Relaxed structures: Os(0001) on C-ended WC(0001) (tungsten carbide structure)

The metal film is strained to fit the substrate, and the learned potential PET-MAD placed it. DFT then relaxed the substrate's upper half and the film's two nearest planes, with the rest of the film rigid.

The substrate's slab alone (36 C and 36 W atoms), relaxed in r2SCAN+rVV10:
72
Lattice="-8.7201 -5.0345 0 0 -10.0691 0 0 0 26.0569" pbc="T T F"
W -7.267 -12.587 5.5
W -5.814 -10.07 5.5
W -2.907 -10.07 5.5
W -7.267 -7.552 5.5
W -4.36 -7.552 5.5
W -1.454 -7.552 5.5
W -5.814 -5.035 5.5
W -2.907 -5.035 5.5
W 0 -5.035 5.5
W -4.36 -2.518 5.5
W -1.453 -2.518 5.5
W 0 -0.001 5.5
C -7.267 -10.908 6.859
C -4.36 -10.908 6.859
C -5.814 -8.391 6.859
C -2.907 -8.391 6.859
C 0 -8.391 6.859
C -7.267 -5.874 6.859
C -4.36 -5.874 6.859
C -1.454 -5.874 6.859
C -5.814 -3.357 6.859
C -2.907 -3.357 6.859
C 0 -3.357 6.859
C -1.454 -0.839 6.859
W -7.267 -12.586 8.296
W -5.813 -10.069 8.296
W -2.907 -10.069 8.296
W -7.267 -7.552 8.296
W -4.36 -7.552 8.296
W -1.453 -7.552 8.296
W -5.813 -5.035 8.296
W -2.907 -5.035 8.296
W 0 -5.035 8.296
W -4.36 -2.517 8.296
W -1.453 -2.517 8.296
W 0 0 8.296
C -7.267 -10.908 9.667
C -4.36 -10.908 9.667
C -5.814 -8.391 9.667
C -2.907 -8.391 9.667
C 0 -8.391 9.667
C -7.267 -5.874 9.667
C -4.36 -5.874 9.667
C -1.453 -5.874 9.667
C -5.814 -3.356 9.667
C -2.907 -3.356 9.667
C 0 -3.356 9.667
C -1.453 -0.839 9.667
W -7.267 -12.586 11.188
W -5.814 -10.069 11.188
W -2.907 -10.069 11.188
W -7.267 -7.552 11.188
W -4.36 -7.552 11.188
W -1.454 -7.552 11.188
W -5.814 -5.035 11.188
W -2.907 -5.035 11.188
W 0 -5.035 11.188
W -4.36 -2.517 11.188
W -1.454 -2.517 11.188
W 0 0 11.188
C -5.815 -13.425 12.274
C -7.268 -10.908 12.274
C -4.361 -10.908 12.274
C -1.455 -10.908 12.274
C -5.815 -8.391 12.274
C -2.908 -8.391 12.274
C -0.001 -8.391 12.274
C -7.268 -5.873 12.274
C -4.361 -5.873 12.274
C -1.455 -5.873 12.274
C -2.908 -3.356 12.274
C -0.001 -3.356 12.274

The strained film alone (52 Os atoms), relaxed in r2SCAN+rVV10:
52
Lattice="-8.7201 -5.0345 0 0 -10.0691 0 0 0 26.0569" pbc="T T F"
Os -8.072 -13.399 14.732
Os -6.06 -11.463 14.732
Os -1.365 -10.301 14.732
Os -4.048 -9.526 14.732
Os -6.731 -8.752 14.732
Os -2.035 -7.59 14.732
Os -4.718 -6.815 14.732
Os -7.402 -6.041 14.732
Os -0.023 -5.653 14.732
Os -2.706 -4.879 14.732
Os -5.389 -4.104 14.732
Os -0.694 -2.942 14.732
Os -3.377 -2.168 14.732
Os -8.52 -14.948 16.783
Os -6.507 -13.012 16.783
Os -4.495 -11.075 16.783
Os -7.178 -10.301 16.783
Os -2.483 -9.139 16.783
Os -5.166 -8.364 16.783
Os -7.849 -7.59 16.783
Os -0.47 -7.203 16.783
Os -3.153 -6.428 16.783
Os -5.837 -5.654 16.783
Os -1.141 -4.492 16.783
Os -3.824 -3.717 16.783
Os -1.812 -1.781 16.783
Os -8.073 -13.399 18.903
Os -6.06 -11.463 18.903
Os -1.365 -10.301 18.903
Os -4.048 -9.527 18.903
Os -6.731 -8.752 18.903
Os -2.036 -7.59 18.903
Os -4.719 -6.816 18.903
Os -7.402 -6.041 18.903
Os -0.023 -5.654 18.903
Os -2.706 -4.88 18.903
Os -5.39 -4.105 18.903
Os -0.694 -2.943 18.903
Os -3.377 -2.169 18.903
Os -8.52 -14.948 21.058
Os -6.508 -13.012 21.058
Os -4.495 -11.076 21.058
Os -7.178 -10.301 21.058
Os -2.483 -9.139 21.058
Os -5.166 -8.365 21.058
Os -7.849 -7.59 21.058
Os -0.471 -7.203 21.058
Os -3.154 -6.428 21.058
Os -5.837 -5.654 21.058
Os -1.141 -4.492 21.058
Os -3.825 -3.718 21.058
Os -1.812 -1.781 21.058
